Relaxed structures from a DFT study of La on Si's site in a stack of amorphous SiO2 between Mo(110) electrodes with 1.8 more O per nm²

They can include metastable forms and reference structures, such as a clean host or a free molecule. Learned potentials proposed many of the starting structures, and made any amorphous part.

A periodic cell (LaMo80O88Si41), relaxed in r2SCAN:
210
Lattice="10.3305 0 0 -0.961 10.8722 0 0.6395 -0.0669 28.3016" pbc="T T T"
Mo 7.98 3.143 0.043
Mo 5.305 3.823 0.05
Mo 2.755 4.321 0.031
Mo 5.085 6.486 0.028
Mo 2.44 7.229 0.038
Mo -0.492 10.736 0.036
Mo 8.119 0.508 0.102
Mo 2.919 1.76 0.074
Mo 7.719 5.931 0.077
Mo -0.101 7.814 0.113
Mo 7.334 8.589 0.064
Mo 2.077 9.903 0.151
Mo 4.343 0.025 2.166
Mo 9.325 1.418 2.203
Mo 6.684 2.13 2.22
Mo 4.093 2.758 2.225
Mo 1.409 3.452 2.205
Mo 9.098 4.139 2.218
Mo 6.467 4.819 2.214
Mo 3.83 5.5 2.181
Mo 1.179 6.156 2.247
Mo 8.856 6.84 2.198
Mo 6.189 7.553 2.176
Mo 3.583 8.203 2.229
Mo 0.94 8.901 2.233
Mo 8.637 9.561 2.178
Mo 5.97 10.292 2.181
Mo 1.633 0.757 2.255
Mo 8.132 0.41 4.431
Mo 5.5 1.08 4.439
Mo 2.845 1.743 4.44
Mo 7.906 3.114 4.427
Mo 2.614 4.463 4.44
Mo 7.647 5.841 4.43
Mo 4.996 6.516 4.431
Mo 2.377 7.191 4.439
Mo -0.271 7.877 4.444
Mo 7.401 8.564 4.421
Mo 4.774 9.232 4.431
Mo -0.529 10.611 4.448
Mo 0.189 2.456 4.469
Mo 5.25 3.798 4.451
Mo -0.036 5.167 4.461
Mo 2.13 9.917 4.455
Mo 4.298 0.039 6.62
Mo 6.426 4.798 6.634
Mo 6.201 7.548 6.627
Mo 0.941 8.891 6.632
Mo 1.611 0.749 6.699
Mo 9.304 1.425 6.713
Mo 6.662 2.094 6.712
Mo 4.021 2.765 6.696
Mo 1.374 3.448 6.672
Mo 9.055 4.146 6.694
Mo 3.76 5.519 6.661
Mo 1.146 6.157 6.712
Mo 8.819 6.872 6.66
Mo 3.558 8.194 6.681
Mo 8.61 9.583 6.685
Mo 5.954 10.245 6.671
Mo 8.16 0.439 8.842
Mo 2.894 1.649 8.764
Mo 5.104 3.946 8.845
Mo -0.125 5.106 8.807
Mo 7.603 5.91 8.792
Mo 5.052 6.485 8.759
Mo -0.319 7.892 8.839
Mo 4.763 9.35 8.773
Mo 2.138 9.941 8.789
Mo 5.553 1.088 8.888
Mo 0.087 2.55 8.909
Mo 7.78 3.142 8.889
Mo 2.406 7.296 8.939
Mo 7.283 8.588 8.944
Mo -0.494 10.405 8.857
Mo 2.492 4.362 8.961
O 1.752 2.697 10.004
O 9.671 0.55 10.339
O 9.23 6.312 10.275
O 6.07 2.852 10.394
O 4.026 6.935 10.546
O 6.965 8.465 10.843
Si 1.074 8.717 10.829
Si 4.059 5.316 10.886
O 2.468 4.971 11.207
O 1.646 9.929 11.755
Si 6.194 3.59 11.888
Si 9.64 6.528 11.886
O 0.426 7.703 11.934
Si 9.635 0.425 11.992
O 5.077 4.752 12.038
O 7.803 3.971 12.084
O 0.052 5.173 12.36
Si 7.472 8.491 12.378
O 0.707 0.999 12.45
O 8.446 1.36 12.512
O 8.457 9.785 12.5
O 8.328 7.115 12.646
Si 1.641 4.844 12.668
O 3.924 9.982 12.943
O 6.27 2.541 13.132
O 1.801 3.288 13.093
Si 7.928 2.719 13.216
Si 2.341 10.274 13.188
O 6.224 8.635 13.388
O 2.975 0.951 13.588
Si 1.571 1.771 13.572
O 2.342 5.831 13.652
Si 4.939 9.356 14.058
O 1.794 9.348 14.393
O 8.787 3.044 14.52
O 5.372 10.627 14.94
O 0.74 1.774 14.965
O 4.109 8.347 15.002
O 4.733 4.436 15.252
Si 10.073 2.952 15.582
Si 2.605 8.628 15.627
O 6.324 2.292 15.696
O 0.546 4.293 15.711
La 2.625 5.245 15.823
Si 6.494 0.762 16.155
O 1.968 7.334 16.238
Si 5.585 3.615 16.267
O 7.98 0.496 16.689
O 2.775 9.72 16.831
O 6.798 4.443 17.025
O 9.539 2.5 17.066
O 5.369 6.678 17.246
O 5.519 0.623 17.437
O 4.561 3.114 17.492
Si 8.699 1.369 17.834
Si 6.657 5.785 17.869
O 0.425 9.936 17.899
O 8.124 6.46 18.057
Si 1.982 10.276 18.098
O 3.101 1.02 18.228
Si 4.57 1.681 18.228
O 9.548 0.307 18.648
Si 4.649 6.7 18.729
O 3.097 6.159 18.813
O 7.668 1.941 18.973
O 0.365 6.557 19.051
Si 9.651 10.097 19.051
Si 9.133 7.024 19.204
O 5.831 5.701 19.328
O 4.789 8.18 19.325
O 9.02 8.632 19.281
O 2.461 9.665 19.531
O 5.168 1.751 19.738
Si 1.78 6.286 19.817
Si 6.678 1.276 20.081
O 5.843 10.524 20.085
O -0.015 10.743 20.378
O 1.628 4.898 20.646
O 8.546 6.493 20.624
Si 5.341 9.071 20.555
O 2.128 7.452 20.872
Si 2.529 9.019 21.007
O 6.588 8.301 21.233
O 6.993 1.781 21.584
O 4.055 9.191 21.554
Si 7.456 7.006 21.686
Si 0.126 10.473 21.949
Si 1.425 4.314 22.132
O 6.474 5.821 22.137
O 1.509 9.642 22.106
O 10.474 3.312 22.219
O 9.066 9.719 22.336
O 2.682 3.366 22.587
O 1.207 0.936 22.855
Si 7.462 1.606 23.098
O 8.216 7.41 23.062
O 9.031 1.234 23.162
Si 10.427 2.045 23.248
O 1.312 5.547 23.195
O 5.017 4.184 23.341
Si 5.829 5.547 23.573
Si 8.442 8.909 23.575
O 6.555 0.545 23.926
O 7.412 3.022 23.851
Si 3.652 3.531 23.86
O 4.864 6.728 24.064
O 7.096 9.388 24.353
O 9.678 8.928 24.626
O 0.341 2.63 24.742
O 4.392 9.147 24.704
O 4.028 2.239 24.764
O 6.919 5.342 24.779
Si 1.793 5.66 24.756
O 2.971 4.559 24.909
Si 5.711 10.103 24.868
O 2.464 7.148 25.009
Si 4.042 7.616 25.123
Si 7.273 3.832 25.209
O 0.48 5.149 25.629
O 6.055 3.234 26.12
Si 10.356 3.563 26.058
O 8.639 3.724 26.093
Si 9.726 8.959 26.195
Si 4.559 2.399 26.323
O 5.759 10.459 26.465
O 4.571 7.457 26.696
O 0.867 9.272 26.821
O 9.216 7.556 26.898
O 8.775 10.083 26.936
O 2.444 5.592 27.223
Mo 5.438 9.131 28.128
Mo 6.11 0.894 28.218
Mo 0.859 2.424 28.296
Mo 0.753 5.132 28.295

A periodic cell (LaMo80O88Si41), relaxed in r2SCAN:
210
Lattice="10.3305 0 0 -0.961 10.8722 0 0.6395 -0.0669 28.3016" pbc="T T T"
Mo 0.193 2.469 0.024
Mo 5.247 3.764 0.048
Mo 2.723 4.259 0.029
Mo 0.046 5.179 0.003
Mo 5.026 6.393 0.035
Mo 2.383 7.157 0.045
Mo -0.31 7.723 0.05
Mo 8.138 0.389 0.052
Mo 2.914 1.686 0.097
Mo 7.954 3.063 0.059
Mo 2.042 9.786 0.095
Mo -0.493 10.725 0.08
Mo 7.659 5.772 0.175
Mo 7.272 8.498 0.153
Mo 9.307 1.351 2.222
Mo 6.68 2.047 2.201
Mo 4.082 2.696 2.234
Mo 1.392 3.404 2.213
Mo 6.449 4.755 2.219
Mo 3.802 5.439 2.19
Mo 1.146 6.111 2.239
Mo 8.848 6.78 2.237
Mo 6.156 7.49 2.193
Mo 3.562 8.135 2.229
Mo 0.925 8.847 2.201
Mo 8.615 9.5 2.193
Mo 5.946 10.23 2.201
Mo 3.369 10.831 2.169
Mo 1.627 0.701 2.272
Mo 9.089 4.068 2.251
Mo 8.12 0.344 4.431
Mo 5.487 1.008 4.44
Mo 2.834 1.684 4.431
Mo 7.88 3.055 4.449
Mo 5.235 3.729 4.444
Mo 2.593 4.41 4.443
Mo 2.357 7.135 4.446
Mo 7.393 8.504 4.441
Mo 4.768 9.157 4.427
Mo 2.116 9.846 4.449
Mo -0.532 10.538 4.443
Mo 0.178 2.393 4.479
Mo -0.038 5.098 4.475
Mo 7.628 5.78 4.456
Mo 4.983 6.449 4.454
Mo -0.287 7.809 4.459
Mo 4.307 -0.001 6.59
Mo 0.901 8.821 6.644
Mo 1.62 0.688 6.698
Mo 9.319 1.358 6.715
Mo 6.665 2.027 6.67
Mo 3.99 2.731 6.666
Mo 1.393 3.389 6.678
Mo 9.032 4.09 6.722
Mo 6.389 4.761 6.682
Mo 3.753 5.445 6.676
Mo 1.151 6.089 6.732
Mo 8.827 6.805 6.673
Mo 6.178 7.467 6.671
Mo 3.551 8.134 6.713
Mo 8.581 9.525 6.688
Mo 5.963 10.175 6.684
Mo 5.487 1.005 8.746
Mo 2.904 1.616 8.786
Mo 7.804 2.992 8.841
Mo 5.145 3.837 8.809
Mo -0.138 5.015 8.774
Mo -0.279 7.927 8.842
Mo 7.391 8.429 8.837
Mo 4.765 9.284 8.83
Mo 2.161 9.866 8.784
Mo 8.098 0.497 8.9
Mo 0.14 2.528 8.914
Mo 7.511 5.916 8.904
Mo 4.935 6.466 8.853
Mo 2.393 7.216 8.872
Mo -0.472 10.414 8.898
Mo 2.622 4.332 9.019
O 1.804 2.693 10.041
O 9.732 0.734 10.328
O 6.684 4.094 10.34
O 9.123 5.925 10.358
O 3.888 7.113 10.674
O 6.882 9.124 10.654
Si 1.06 9.299 10.852
O 0.424 7.742 11.122
O 2.57 4.901 11.171
Si 9.62 6.697 11.7
Si 3.777 5.949 11.764
Si 6.459 4.342 11.941
Si 9.643 0.818 11.964
O 5.22 5.347 12.145
Si 7.445 8.902 12.153
O 8.598 1.971 12.362
O 8.425 7.585 12.351
O 1.235 9.82 12.396
O 0.729 1.341 12.484
O 7.96 4.685 12.568
Si 1.692 5.015 12.588
O 0.21 5.639 12.569
O 8.283 10.244 12.566
O 6.366 3.011 12.894
O 3.771 10.1 12.966
O 2.841 6.082 13.149
O 6.147 8.736 13.116
Si 7.99 3.158 13.271
O 1.8 3.619 13.376
Si 2.261 10.461 13.467
O 2.951 1.19 13.69
Si 1.559 2.019 13.673
Si 4.979 9.52 13.902
O 5.618 10.816 14.606
O 8.76 3.215 14.675
O 2.04 9.804 14.929
O 4.33 8.552 15.022
O 0.732 1.983 15.065
O 4.616 4.508 15.19
O 6.283 2.389 15.445
Si 10.042 3.123 15.713
O 2.122 7.29 15.829
Si 2.873 8.675 15.761
Si 6.594 0.875 15.891
O 0.511 4.477 15.875
La 2.621 5.21 16.044
Si 5.492 3.613 16.131
O 8.04 0.673 16.53
O 6.655 4.398 16.99
O 5.525 0.573 17.061
O 9.537 2.635 17.19
O 4.444 2.988 17.279
O 5.225 6.627 17.34
O 3.092 9.203 17.292
Si 8.825 1.312 17.775
Si 6.505 5.683 17.922
Si 4.6 1.534 17.986
O 3.179 0.78 18.061
O 7.968 6.335 18.149
O 0.654 9.516 18.086
O 9.885 0.195 18.163
Si 2.155 10.042 18.288
O 2.937 6.1 18.788
Si 4.518 6.585 18.834
O 0.237 6.51 19.03
Si 9.703 9.949 18.958
O 7.876 1.595 19.067
Si 9.007 6.98 19.226
O 8.857 8.587 19.157
O 5.288 1.647 19.448
O 5.655 5.495 19.35
O 4.686 7.977 19.575
Si 1.632 6.26 19.835
O 2.602 9.826 19.821
Si 6.686 1.094 20.056
O 5.705 10.345 20.163
O -0.146 10.642 20.334
O 1.517 4.89 20.675
O 8.527 6.525 20.701
O 1.991 7.469 20.825
Si 5.255 8.92 20.761
Si 2.479 8.977 21.184
O 6.546 8.223 21.418
O 6.859 1.675 21.552
Si 7.483 6.965 21.844
O 3.99 9.01 21.795
Si 0 10.425 21.926
O 10.37 3.328 22.243
Si 1.337 4.305 22.174
O 6.553 5.727 22.238
O 1.372 9.589 22.181
O 8.94 9.677 22.305
O 2.585 3.332 22.586
O 1.104 0.928 22.753
O 8.947 1.219 23.109
Si 7.368 1.538 23.071
Si 10.343 2.025 23.232
O 1.274 5.544 23.223
O 8.277 7.373 23.193
O 4.923 4.144 23.28
Si 5.783 5.454 23.618
Si 8.464 8.908 23.645
O 7.28 2.954 23.817
Si 3.579 3.484 23.85
O 6.514 0.441 23.901
O 4.839 6.672 24.054
O 7.119 9.354 24.434
O 9.779 9.096 24.575
O 3.967 2.189 24.738
O 10.642 2.551 24.731
Si 1.75 5.618 24.802
O 4.401 9.077 24.754
O 2.926 4.51 24.912
O 6.8 5.206 24.872
Si 5.707 10.048 24.91
O 2.446 7.1 25.03
Si 4.034 7.543 25.149
Si 7.206 3.689 25.234
O 0.42 5.073 25.621
O 6.029 3.019 26.146
Si 10.317 3.478 26.063
O 8.599 3.569 26.055
Si 9.813 9.231 26.157
Si 4.457 2.317 26.322
O 5.752 10.45 26.487
O 4.569 7.352 26.704
O 9.063 10.559 26.721
O 9.168 7.878 26.811
O 0.965 9.321 26.871
O 2.377 5.531 27.217
Mo 5.391 9.064 28.158
Mo 6.113 0.821 28.251

A periodic cell (Mo80O88Si42), relaxed in r2SCAN:
210
Lattice="10.3305 0 0 -0.961 10.8722 0 0.6395 -0.0669 28.3016" pbc="T T T"
Mo 8.165 0.398 0.047
Mo 0.204 2.476 0.018
Mo 7.962 3.071 0.045
Mo 5.25 3.772 0.037
Mo 2.732 4.272 0.019
Mo 5.041 6.397 0.013
Mo 2.381 7.174 0.04
Mo -0.318 7.739 0.006
Mo 2.927 1.689 0.102
Mo 7.29 8.505 0.116
Mo 2.052 9.8 0.073
Mo -0.473 10.727 0.065
Mo 7.664 5.776 0.159
Mo 9.327 1.359 2.207
Mo 6.701 2.058 2.188
Mo 4.106 2.707 2.221
Mo 1.405 3.42 2.202
Mo 9.11 4.08 2.235
Mo 6.469 4.768 2.205
Mo 3.818 5.447 2.172
Mo 1.159 6.128 2.223
Mo 8.87 6.793 2.212
Mo 6.173 7.499 2.175
Mo 3.582 8.146 2.204
Mo 0.938 8.861 2.18
Mo 8.634 9.506 2.175
Mo 5.964 10.237 2.181
Mo 3.386 10.84 2.151
Mo 1.645 0.711 2.261
Mo 8.145 0.351 4.413
Mo 5.51 1.016 4.425
Mo 2.856 1.694 4.416
Mo 7.904 3.064 4.436
Mo 5.258 3.738 4.432
Mo 2.618 4.421 4.428
Mo 7.653 5.786 4.438
Mo 5.01 6.459 4.437
Mo 2.378 7.143 4.426
Mo -0.267 7.819 4.445
Mo 7.419 8.509 4.421
Mo 4.791 9.165 4.404
Mo 2.139 9.855 4.43
Mo -0.51 10.548 4.43
Mo 0.203 2.406 4.464
Mo -0.021 5.114 4.463
Mo 4.338 0.01 6.566
Mo 6.205 7.475 6.637
Mo 0.928 8.829 6.631
Mo 1.648 0.699 6.68
Mo 9.349 1.368 6.7
Mo 6.696 2.036 6.654
Mo 4.023 2.737 6.659
Mo 1.418 3.396 6.66
Mo 9.065 4.103 6.71
Mo 6.423 4.762 6.665
Mo 3.78 5.448 6.66
Mo 1.18 6.098 6.72
Mo 8.838 6.828 6.682
Mo 3.58 8.138 6.684
Mo 8.613 9.534 6.681
Mo 6.002 10.175 6.664
Mo 5.526 0.994 8.726
Mo 2.178 9.875 8.735
Mo 2.935 1.619 8.773
Mo 7.845 3.006 8.837
Mo 5.208 3.843 8.804
Mo -0.097 5.027 8.77
Mo 4.995 6.455 8.816
Mo -0.253 7.929 8.821
Mo 4.779 9.26 8.779
Mo 8.155 0.509 8.859
Mo 0.169 2.536 8.903
Mo 7.554 5.937 8.868
Mo 2.423 7.211 8.87
Mo 7.379 8.473 8.91
Mo -0.458 10.418 8.906
Mo 2.667 4.343 9.002
O 1.831 2.698 10.024
O 9.167 5.997 10.343
O 9.758 0.738 10.373
O 6.722 3.955 10.41
O 4.012 7.099 10.634
O 7.117 8.819 10.822
Si 1.113 9.231 10.784
O 2.798 4.813 11.146
O 0.561 7.658 11.097
Si 3.943 5.931 11.726
Si 9.766 6.621 11.733
Si 9.781 0.811 12.011
Si 6.634 4.353 11.98
O 5.399 5.373 12.174
Si 7.654 8.826 12.327
O 1.337 9.773 12.298
O 0.917 1.238 12.483
O 8.843 2.025 12.527
O 8.183 4.751 12.48
O 0.402 5.512 12.498
O 8.693 7.552 12.549
Si 1.907 4.919 12.574
O 8.408 10.246 12.629
O 3.871 9.936 13.035
O 6.632 3.141 13.101
O 2.992 6.068 13.077
Si 8.276 3.303 13.327
O 2.023 3.478 13.278
O 6.36 8.76 13.322
Si 2.323 10.217 13.477
Si 1.741 1.914 13.68
O 3.021 0.923 13.867
Si 5.079 9.451 14.025
O 9.053 3.512 14.725
O 2 9.258 14.753
O 5.528 10.814 14.772
O 0.87 1.992 15.056
O 4.431 8.386 15.067
O 5.534 2.409 15.415
Si 10.321 3.191 15.732
O 3.735 4.449 15.672
O 2.369 6.763 15.746
Si 2.927 8.285 15.677
O 0.957 4.505 15.814
Si 6.335 1.071 15.887
O 7.832 1.431 16.341
Si 4.948 3.602 16.347
Si 2.381 5.216 16.295
O 6.25 4.489 16.818
O 5.569 0.544 17.209
O 9.779 2.728 17.21
O 2.876 8.931 17.166
O 5.178 6.808 17.4
Si 8.746 1.529 17.66
O 4.329 2.893 17.67
O 0.417 9.593 17.823
O 9.531 0.143 17.877
Si 6.352 5.714 17.868
O 3.164 0.587 18.052
O 7.898 6.187 18.102
Si 1.971 9.857 18.125
Si 4.555 1.381 18.172
Si 9.453 9.974 18.712
Si 4.449 6.667 18.882
O 8.662 8.576 18.924
O 7.83 1.719 19.009
O 2.873 6.284 18.998
O 0.149 6.617 19.107
Si 8.876 6.989 19.162
O 5.538 5.483 19.305
O 5.234 1.435 19.636
O 4.745 8.033 19.64
O 2.346 9.483 19.63
Si 1.531 6.318 19.951
Si 6.755 1.086 20.079
O -0.422 10.663 20.113
O 5.874 10.342 20.22
O 8.35 6.653 20.647
O 1.351 4.911 20.721
Si 5.219 8.994 20.83
O 1.861 7.421 21.089
Si 2.338 8.97 21.145
O 7.008 1.702 21.544
O 6.385 8.252 21.653
O 3.853 9.213 21.709
Si -0.175 10.518 21.715
Si 7.414 7.019 21.897
O 1.218 9.744 21.997
Si 1.218 4.359 22.231
O 8.816 9.759 22.234
O 10.22 3.424 22.343
O 6.58 5.719 22.303
O 0.965 1.038 22.507
O 2.469 3.368 22.615
Si 7.352 1.547 23.103
O 4.842 4.173 23.229
O 8.312 7.432 23.18
O 8.916 1.241 23.324
Si 10.3 2.069 23.25
O 1.199 5.581 23.299
Si 5.74 5.439 23.637
Si 8.441 8.983 23.606
O 7.165 2.973 23.805
Si 3.514 3.514 23.836
O 6.456 0.434 23.861
O 4.81 6.673 24.063
O 7.1 9.38 24.433
O 9.764 9.219 24.516
O 3.936 2.224 24.724
O 0.412 2.543 24.74
O 4.376 9.08 24.735
O 2.908 4.538 24.926
O 6.71 5.172 24.929
Si 1.726 5.64 24.856
Si 5.677 10.056 24.886
O 2.425 7.126 25.064
Si 7.174 3.66 25.245
Si 4.018 7.553 25.156
O 0.409 5.069 25.699
O 8.602 3.513 25.997
Si 10.322 3.445 26.065
Si 9.829 9.29 26.105
O 6.035 2.937 26.177
Si 4.413 2.334 26.309
O 5.713 10.466 26.462
O 4.576 7.375 26.706
O 9.087 10.606 26.711
O 9.188 7.929 26.751
O 0.981 9.357 26.83
O 2.392 5.547 27.206
Mo 5.418 9.082 28.142
Mo 6.143 0.837 28.217
Mo 0.683 5.117 28.267

A periodic cell (LaMo80O88Si41), relaxed in HSE06:
210
Lattice="10.3305 0 0 -0.961 10.8722 0 0.6395 -0.0669 28.3016" pbc="T T T"
Mo 0.196 2.439 0.032
Mo 0.095 5.148 0.022
Mo 2.924 1.744 0.123
Mo 7.973 3.093 0.081
Mo 5.293 3.782 0.098
Mo 2.729 4.297 0.098
Mo 7.714 5.883 0.147
Mo 5.067 6.449 0.083
Mo 2.405 7.168 0.076
Mo -0.117 7.769 0.147
Mo 7.336 8.547 0.109
Mo -0.488 10.671 0.085
Mo 8.12 0.444 0.151
Mo 2.061 9.85 0.216
Mo 9.324 1.375 2.214
Mo 6.691 2.09 2.232
Mo 4.099 2.713 2.247
Mo 1.407 3.417 2.217
Mo 9.103 4.097 2.237
Mo 6.473 4.776 2.229
Mo 3.83 5.463 2.197
Mo 8.856 6.792 2.229
Mo 6.182 7.509 2.19
Mo 3.582 8.152 2.242
Mo 8.634 9.511 2.2
Mo 5.973 10.246 2.208
Mo 3.388 10.852 2.171
Mo 1.62 0.713 2.27
Mo 1.174 6.115 2.261
Mo 0.948 8.86 2.251
Mo 8.136 0.364 4.42
Mo 5.508 1.037 4.439
Mo 2.856 1.707 4.416
Mo 7.908 3.082 4.429
Mo 5.253 3.765 4.428
Mo 2.616 4.429 4.437
Mo 7.65 5.805 4.442
Mo 5.001 6.481 4.448
Mo 2.381 7.148 4.444
Mo 7.409 8.527 4.435
Mo 4.783 9.184 4.422
Mo -0.519 10.571 4.439
Mo 0.192 2.419 4.472
Mo -0.022 5.127 4.457
Mo -0.272 7.83 4.461
Mo 2.137 9.871 4.452
Mo 4.323 0.026 6.564
Mo 6.675 2.051 6.635
Mo 4.001 2.752 6.644
Mo 6.399 4.785 6.648
Mo 6.194 7.488 6.638
Mo 0.911 8.842 6.614
Mo 1.632 0.708 6.671
Mo 9.331 1.389 6.685
Mo 1.406 3.415 6.654
Mo 9.047 4.12 6.702
Mo 3.772 5.464 6.651
Mo 1.163 6.111 6.713
Mo 8.835 6.837 6.655
Mo 3.566 8.155 6.692
Mo 8.592 9.542 6.664
Mo 5.982 10.196 6.666
Mo 5.508 1.015 8.693
Mo 2.915 1.642 8.725
Mo -0.135 5.038 8.738
Mo 2.154 9.881 8.728
Mo 8.13 0.541 8.816
Mo 7.826 3.015 8.784
Mo 5.171 3.857 8.756
Mo 4.948 6.476 8.799
Mo 2.425 7.238 8.822
Mo -0.263 7.976 8.799
Mo 7.378 8.445 8.834
Mo 4.758 9.296 8.754
Mo -0.462 10.436 8.83
Mo 0.155 2.568 8.86
Mo 7.521 5.94 8.85
Mo 2.662 4.339 8.964
O 1.818 2.716 9.96
O 9.726 0.701 10.283
O 6.711 4.081 10.285
O 9.113 5.962 10.311
O 3.909 7.09 10.605
O 6.973 8.955 10.687
Si 1.126 9.291 10.796
O 2.618 4.866 11.112
O 0.369 7.799 11.066
Si 3.816 5.922 11.691
Si 9.635 6.703 11.664
Si 9.653 0.781 11.92
Si 6.489 4.313 11.888
O 5.263 5.338 12.086
Si 7.495 8.849 12.198
O 8.581 1.9 12.343
O 1.283 9.829 12.327
O 0.729 1.345 12.426
O 8.466 7.533 12.427
O 7.992 4.617 12.524
Si 1.732 5.004 12.52
O 0.26 5.644 12.478
O 8.338 10.205 12.54
O 6.364 2.989 12.846
O 3.802 10.108 12.955
O 2.876 6.074 13.065
Si 7.984 3.1 13.237
O 6.189 8.762 13.163
O 1.796 3.615 13.319
Si 2.28 10.467 13.418
O 2.95 1.191 13.639
Si 1.559 2.018 13.617
Si 4.985 9.524 13.918
O 8.72 3.139 14.661
O 5.572 10.818 14.661
O 2.017 9.798 14.864
O 0.731 1.974 15.007
O 4.303 8.552 15.012
O 4.495 4.513 15.244
O 6.171 2.398 15.442
Si 10.022 3.077 15.678
Si 2.835 8.685 15.723
O 0.458 4.448 15.833
O 2.094 7.297 15.8
Si 6.528 0.905 15.922
La 2.525 5.22 16.098
Si 5.412 3.627 16.151
O 7.98 0.734 16.548
O 6.607 4.415 16.96
O 5.493 0.609 17.121
O 9.577 2.585 17.178
O 3.014 9.248 17.245
O 4.406 3.017 17.338
O 5.234 6.66 17.337
Si 8.777 1.331 17.8
Si 6.501 5.697 17.898
Si 4.563 1.566 18.039
O 3.143 0.814 18.099
O 7.985 6.305 18.118
O 0.583 9.594 18.057
O 9.733 0.149 18.251
Si 2.096 10.072 18.266
O 2.941 6.108 18.802
Si 4.523 6.609 18.823
Si 9.648 9.936 18.983
O 7.824 1.684 19.075
O 0.242 6.456 19.073
Si 9.005 6.93 19.223
O 8.876 8.534 19.17
O 5.66 5.524 19.333
O 5.244 1.681 19.503
O 4.671 8.012 19.542
O 2.541 9.798 19.789
Si 1.649 6.243 19.871
Si 6.66 1.143 20.076
O 5.694 10.391 20.141
O -0.201 10.605 20.37
O 1.574 4.883 20.727
O 8.465 6.472 20.674
Si 5.243 8.961 20.719
O 1.993 7.463 20.848
Si 2.466 8.982 21.17
O 6.543 8.258 21.351
O 6.841 1.687 21.583
Si 7.414 6.961 21.787
O 3.984 9.047 21.756
Si -0.009 10.415 21.959
Si 1.38 4.288 22.222
O 6.425 5.777 22.194
O 1.372 9.592 22.183
O 10.406 3.323 22.261
O 8.958 9.667 22.405
O 2.623 3.312 22.637
O 1.099 0.921 22.774
O 8.941 1.226 23.091
Si 7.36 1.53 23.097
O 8.204 7.343 23.14
Si 10.338 2.021 23.243
O 4.948 4.142 23.345
O 1.3 5.508 23.287
Si 5.788 5.472 23.634
Si 8.394 8.845 23.666
O 6.511 0.422 23.914
O 7.282 2.917 23.885
Si 3.613 3.46 23.904
O 4.852 6.655 24.159
O 7.048 9.304 24.432
O 10.605 2.536 24.749
O 9.644 8.898 24.685
O 4.017 2.17 24.786
O 6.903 5.242 24.8
O 4.352 9.069 24.766
Si 1.775 5.577 24.867
Si 5.662 10.032 24.927
O 2.945 4.469 24.968
O 2.45 7.068 25.085
Si 4.021 7.544 25.21
Si 7.223 3.731 25.255
O 0.45 5.039 25.693
Si 10.318 3.442 26.104
O 8.6 3.589 26.101
O 5.992 3.193 26.172
Si 9.714 8.914 26.257
Si 4.51 2.329 26.367
O 5.712 10.42 26.502
O 4.553 7.414 26.777
O 9.21 7.509 26.946
O 0.856 9.223 26.863
O 8.77 10.035 27
O 2.419 5.525 27.253
Mo 5.458 9.093 28.182
Mo 6.108 0.837 28.284
